Relaxed structures from a DFT study of the aqueous cleavage of the Si-O bond of Si(OPO(OH)2)(OSiH3)2-OSiH3 (a cluster model of SiO2) by HF2⁻; 3 further explicit waters

They can include metastable forms and fragments. Learned potentials proposed many of the starting structures.

The reactants' complex (2 F, 18 H, 10 O, 1 P and 4 Si atoms, charge -1, singlet), relaxed in B3LYP-D4 in a continuum of water:
35
pbc="F F F"
O -1.513 -3.028 0.724
P -1.646 -1.56 0.629
O -3.045 -1.129 0.086
O -1.361 -0.87 1.998
O -0.629 -0.91 -0.407
Si 0.998 -0.748 -0.541
O 1.586 -0.007 0.772
Si 2.106 -0.334 2.316
O 1.222 0.195 -1.83
Si 2.387 0.951 -2.738
O 1.688 -2.189 -0.709
Si 1.585 -3.81 -1.011
F -3.875 2.469 1.249
F -3.436 1.214 -0.664
O -1.476 1.628 2.319
O 0.291 2.743 0.576
O -1.142 2.162 -1.699
H -3.18 -0.159 -0.213
H -1.426 0.17 2.082
H 1.8 -1.742 2.653
H 3.566 -0.102 2.37
H 1.41 0.589 3.237
H 3.108 -0.061 -3.543
H 3.331 1.65 -1.836
H 1.693 1.916 -3.616
H 0.394 -4.089 -1.845
H 2.815 -4.206 -1.732
H 1.496 -4.537 0.274
H -1.989 1.792 -1.357
H -0.825 2.069 1.709
H -2.352 1.971 2.044
H 0.972 2.05 0.581
H -0.207 2.594 -0.267
H -0.636 1.391 -2.001
H -3.706 1.928 0.388

The products' complex (2 F, 18 H, 10 O, 1 P and 4 Si atoms, charge -1, singlet), relaxed in B3LYP-D4 in a continuum of water:
35
pbc="F F F"
O -1.767 2.948 0.165
P -1.981 1.531 -0.196
O -2.693 0.704 0.902
O -2.759 1.381 -1.551
O -0.603 0.759 -0.449
Si 0.91 1.187 -0.872
O 1.664 1.991 0.286
Si 1.911 3.364 1.176
O 1.718 -0.099 -1.378
Si 2.995 -1.102 -1.015
O 1.144 -0.999 1.444
Si 0.877 -0.153 2.83
F 0.753 2.166 -2.136
F -3.137 -1.612 0.462
O -0.467 -2.087 -2.413
O -0.718 -2.56 0.302
O -3.046 -1.094 -2.171
H -2.899 -0.336 0.714
H -2.89 0.407 -1.864
H 1.711 4.547 0.309
H 3.301 3.321 1.68
H 0.957 3.39 2.305
H 2.487 -2.452 -0.703
H 3.83 -1.164 -2.238
H 3.789 -0.542 0.098
H -0.243 0.81 2.695
H 2.127 0.586 3.124
H 0.569 -1.062 3.967
H -1.659 -2.254 0.418
H -0.474 -2.324 -1.455
H 0.191 -1.376 -2.476
H 0.423 -1.566 1.061
H -0.694 -3.477 0.614
H -2.138 -1.42 -2.388
H -3.189 -1.413 -1.248

An intermediate (2 F, 18 H, 10 O, 1 P and 4 Si atoms, charge -1, singlet), relaxed in B3LYP-D4 in a continuum of water:
35
pbc="F F F"
O -1.937 2.876 -1.475
P -1.847 1.407 -1.334
O -3.27 0.755 -1.195
O -1.136 0.763 -2.588
O -1.086 0.89 -0.064
Si 0.504 0.846 0.513
O 1.053 1.868 1.705
Si 1.796 3.338 1.745
O 1.539 -0.265 -0.197
Si 2.724 -0.024 -1.336
O -0.018 -0.3 1.735
Si 0.451 -0.341 3.317
F 0.964 2.023 -0.684
F -3.199 -1.69 -0.697
O 0.448 -2.838 -0.664
O -1.473 -2.258 0.939
O -1.328 -1.868 -2.565
H -3.276 -0.244 -0.974
H -1.164 -0.245 -2.629
H 0.93 4.396 1.173
H 3.091 3.312 1.023
H 2.049 3.643 3.174
H 3.674 1.028 -0.909
H 3.446 -1.315 -1.437
H 2.157 0.306 -2.663
H -0.141 0.758 4.118
H 1.927 -0.322 3.463
H -0.057 -1.629 3.856
H -2.243 -1.985 0.287
H 0.927 -2.013 -0.428
H -0.047 -2.596 -1.48
H -1.012 -1.416 1.293
H -0.74 -2.649 0.339
H -1.593 -2.277 -3.403
H -2.112 -1.933 -1.961

An intermediate (2 F, 18 H, 10 O, 1 P and 4 Si atoms, charge -1, singlet), relaxed in B3LYP-D4 in a continuum of water:
35
pbc="F F F"
O -2.141 2.731 -0.56
P -2.054 1.268 -0.761
O -2.736 0.485 0.406
O -2.707 0.82 -2.118
O -0.575 0.734 -0.863
Si 0.901 1.091 -0.173
O 1.012 2.107 1.117
Si 1.33 3.704 1.397
O 2.142 0.141 -0.653
Si 3.188 -0.984 -0.055
O 0.468 -0.231 1.185
Si 0.309 0.099 2.827
F 1.239 2.295 -1.296
F -2.949 -1.935 0.2
O 0.155 -2.24 -2.383
O -0.406 -2.387 0.328
O -2.609 -1.733 -2.422
H -2.828 -0.559 0.321
H -2.672 -0.191 -2.305
H 0.337 4.564 0.714
H 2.694 4.049 0.933
H 1.237 3.901 2.861
H 3.627 -0.605 1.31
H 2.558 -2.324 -0.017
H 4.358 -1.017 -0.962
H -0.743 1.103 3.082
H 1.605 0.52 3.396
H -0.096 -1.197 3.422
H -1.399 -2.285 0.315
H 0.558 -2.978 -2.867
H 0.711 -1.47 -2.583
H 0.09 -1.166 0.823
H -0.145 -2.417 -0.621
H -1.654 -1.947 -2.522
H -2.805 -1.945 -1.474
